Relaxed crystal structures

NiSO4·H2O (C2/c), relaxed in PBE:
{"group": "C2/c", "cell": {"a": 6.771, "b": 7.824, "c": 7.511, "beta": 116.09}, "sites": [["Ni", "4c", 0.25, 0.25, 0], ["H", "8f", 0.0899, 0.0497, 0.7054], ["S", "4e", 0, 0.4147, 0.25], ["O", "4e", 0, 0.8751, 0.25], ["O", "8f", 0.0169, 0.3066, 0.095], ["O", "8f", 0.2025, 0.4737, 0.8404]]}

CsFe2O3(OH) (Ama2), relaxed in PBE:
{"group": "Ama2", "cell": {"a": 9.125, "b": 10.69, "c": 5.331}, "sites": [["Cs", "4b", 0.25, 0.0371, 0.98], ["Fe", "8c", 0.0461, 0.3345, 0.976], ["O", "4a", 0, 0, 0.454], ["O", "8c", 0.9375, 0.2246, 0.7947], ["O", "4b", 0.25, 0.3155, 0.8315], ["H", "4b", 0.25, 0.2848, 0.6587]]}

Sr3Fe2O5(OH)2 (I4/mmm), relaxed in PBE:
{"group": "I4/mmm", "cell": {"a": 3.815, "c": 27.458}, "sites": [["Sr", "2a", 0, 0, 0], ["Sr", "4e", 0, 0, 0.1424], ["Fe", "4e", 0, 0, 0.4302], ["O", "2b", 0, 0, 0.5], ["O", "4e", 0, 0, 0.3232], ["O", "8g", 0, 0.5, 0.082], ["H", "4e", 0, 0, 0.2878]]}

BaFe2O4·H2O (P1), relaxed in PBE:
{"group": "P1", "cell": {"a": 5.299, "b": 5.429, "c": 5.627, "alpha": 65.9, "beta": 62.18, "gamma": 64.89}, "sites": [["Ba", "1a", 0, 0, 0], ["Fe", "1a", 0.5236, 0.4568, 0.4399], ["Fe", "1a", 0.7744, 0.7042, 0.7018], ["O", "1a", 0.1337, 0.4836, 0.5007], ["O", "1a", 0.3637, 0.1836, 0.1186], ["O", "1a", 0.4649, 0.6359, 0.6911], ["O", "1a", 0.7363, 0.0813, 0.5406], ["O", "1a", 0.7413, 0.5876, 0.0687], ["H", "1a", 0.245, 0.2651, 0.2815], ["H", "1a", 0.3872, 0.3566, 0.9597]]}

Cs3Fe4O7(OH)·H2O (P1), relaxed in PBE:
{"group": "P1", "cell": {"a": 5.918, "b": 6.078, "c": 8.339, "alpha": 91.19, "beta": 89.71, "gamma": 89.72}, "sites": [["Cs", "1a", 0, 0, 0.5], ["Cs", "1a", -0.0036, 0.4806, 0.7905], ["Cs", "1a", 0.4954, 0.8476, 0.2054], ["Fe", "1a", 0.0065, 0.9684, 0.9977], ["Fe", "1a", -0.0002, 0.492, 0.2637], ["Fe", "1a", 0.4984, 0.4499, 0.507], ["Fe", "1a", 0.5066, -0.0501, 0.7458], ["O", "1a", 0.0911, 0.2409, 0.1191], ["O", "1a", 0.9926, 0.7459, 0.1455], ["O", "1a", 0.2322, 0.9276, 0.8516], ["O", "1a", 0.7351, 0.0151, 0.8961], ["O", "1a", 0.5743, 0.6946, 0.6309], ["O", "1a", 0.4918, 0.1848, 0.6091], ["O", "1a", 0.7176, 0.4206, 0.3415], ["O", "1a", 0.2143, 0.5046, 0.42], ["O", "1a", 0.5184, 0.3509, 0.0562], ["H", "1a", 0.2529, 0.2758, 0.0917], ["H", "1a", 0.6021, 0.2344, 0.9929], ["H", "1a", 0.5972, 0.3654, 0.1626]]}

Fe(SO4)(OH) (C2/c), relaxed in PBE:
{"group": "C2/c", "cell": {"a": 7.039, "b": 7.991, "c": 7.492, "beta": 119.7}, "sites": [["Fe", "4c", 0.25, 0.25, 0], ["H", "4e", 0, 0.9626, 0.25], ["S", "4e", 0, 0.412, 0.25], ["O", "4e", 0, 0.8405, 0.25], ["O", "8f", 0.0322, 0.3037, 0.1059], ["O", "8f", 0.1982, 0.48, 0.8684]]}

RbFe2O3(OH) (Ama2), relaxed in PBE:
{"group": "Ama2", "cell": {"a": 9.041, "b": 10.359, "c": 5.233}, "sites": [["Rb", "4b", 0.25, 0.0332, 0.98], ["Fe", "8c", 0.0466, 0.3315, 0.9508], ["O", "4a", 0, 0, 0.3952], ["O", "8c", 0.9336, 0.2119, 0.7861], ["O", "4b", 0.25, 0.3028, 0.8037], ["H", "4b", 0.25, 0.2795, 0.6222]]}

CsFe2O3(OH) (P21), relaxed in PBE:
{"group": "P2_1", "cell": {"a": 5.936, "b": 8.324, "c": 6.006, "beta": 92.34}, "sites": [["Cs", "2a", 0.2825, 0.75, 0.7388], ["Fe", "2a", 0.7629, 1.0065, 0.7615], ["Fe", "2a", 0.297, 0.2747, 0.7368], ["O", "2a", 0.0735, 0.1012, 0.819], ["O", "2a", 0.5653, 0.171, 0.7207], ["O", "2a", 0.7126, 0.9039, 0.0201], ["O", "2a", 0.7857, 0.8746, 0.5226], ["H", "2a", 0.1116, 0.081, -0.0246]]}

CsFe2O3(OH) (P21), relaxed in PBE:
{"group": "P2_1", "cell": {"a": 5.917, "b": 8.179, "c": 6.007, "beta": 93.75}, "sites": [["Cs", "2a", 0.2825, 0.75, 0.7309], ["Fe", "2a", 0.7576, 1.0002, 0.7625], ["Fe", "2a", 0.2875, 0.2694, 0.7395], ["O", "2a", 0.0665, 0.0955, 0.8326], ["O", "2a", 0.541, 0.1523, 0.7194], ["O", "2a", 0.7308, 0.898, 0.0223], ["O", "2a", 0.7838, 0.8805, 0.5146], ["H", "2a", 0.1005, 0.0788, -0.0084]]}
